Relaxed structures from a DFT study of these cases:
- a 2-atom Co cluster on Si(100)-(2×1), with one F on each dimer atom
- a single Co adatom on Si(100)-(2×1), with one F on each dimer atom
- a 3-atom Co cluster on Si(100)-(2×1), with one F on each dimer atom

They can include metastable forms and reference structures, such as a clean host or a free molecule. Learned potentials proposed many of the starting structures, and made any amorphous part.

A slab (Co3F8H16Si56, net moment 3 μB), relaxed in rev-vdW-DF2 with the first 32 atoms held:
83
Lattice="10.8715 0 0 0 10.8715 0 0 0 28.9" pbc="T T F"
H 0.805 0.806 2.004
H 6.239 0.804 2
H 1.912 1.913 2.004
H 7.349 1.915 2
H 3.523 3.524 2.004
H 8.957 3.522 2
H 4.63 4.631 2.004
H 10.067 4.632 2
H 0.803 6.24 2
H 6.241 6.242 2.004
H 7.348 7.349 2.004
H 1.914 7.35 2
H 3.521 8.958 2
H 8.959 8.96 2.004
H 4.631 10.068 2
H 10.066 10.067 2.004
Si 0 0.001 2.927
Si 5.435 0.001 2.927
Si 2.717 2.718 2.927
Si 8.153 2.718 2.927
Si 0 5.436 2.927
Si 5.435 5.436 2.927
Si 2.717 8.154 2.927
Si 8.153 8.154 2.927
Si 4.076 1.36 4.286
Si 9.512 1.36 4.286
Si 1.358 4.077 4.286
Si 6.794 4.077 4.286
Si 4.076 6.795 4.286
Si 9.512 6.795 4.286
Si 1.358 9.513 4.286
Si 6.794 9.513 4.286
Si 10.8 2.79 5.634
Si 5.437 8.152 5.632
Si 2.726 10.864 5.637
Si 8.153 0.001 5.663
Si 5.466 2.677 5.652
Si 2.716 5.436 5.663
Si 8.163 5.426 5.66
Si 0.041 8.123 5.652
Si 1.292 1.426 6.897
Si 4.078 4.029 6.961
Si 6.79 6.799 6.978
Si 9.561 9.511 6.961
Si 6.784 1.316 7.088
Si 9.489 4.1 7.118
Si 1.402 6.805 7.088
Si 4.116 9.474 7.057
Co 2.659 0.055 8.058
Si 0.024 0.023 8.316
Si 2.695 2.694 8.316
Si 5.423 5.406 8.287
Si 8.184 8.166 8.287
Si 8.129 2.699 8.497
Si 0.018 5.46 8.497
Si 5.375 0.065 8.557
Si 2.653 8.214 8.556
Co 4.889 8.7 9.172
Si 9.566 1.311 9.78
Si 1.406 4.023 9.78
Si 6.724 4.123 9.777
Si 4.102 6.662 9.788
Si 9.467 6.866 9.777
Si 6.927 9.487 9.788
Si 3.986 1.435 9.871
Si 1.284 9.604 9.871
Co 3.425 10.166 10.275
Si 0.443 2.274 11.025
Si 4.924 3.257 11.042
Si 7.645 5.945 10.96
Si 5.941 7.649 11.001
Si 10.333 8.666 11.042
Si 3.173 4.934 11.057
Si 8.655 10.416 11.056
Si 2.131 0.587 11.435
F 10.804 2.785 12.474
F 8.031 5.559 12.482
F 5.548 8.042 12.521
F 5.358 2.874 12.553
F 2.734 5.354 12.553
F 10.717 8.232 12.553
F 8.235 10.855 12.552
F 2.19 0.525 13.046
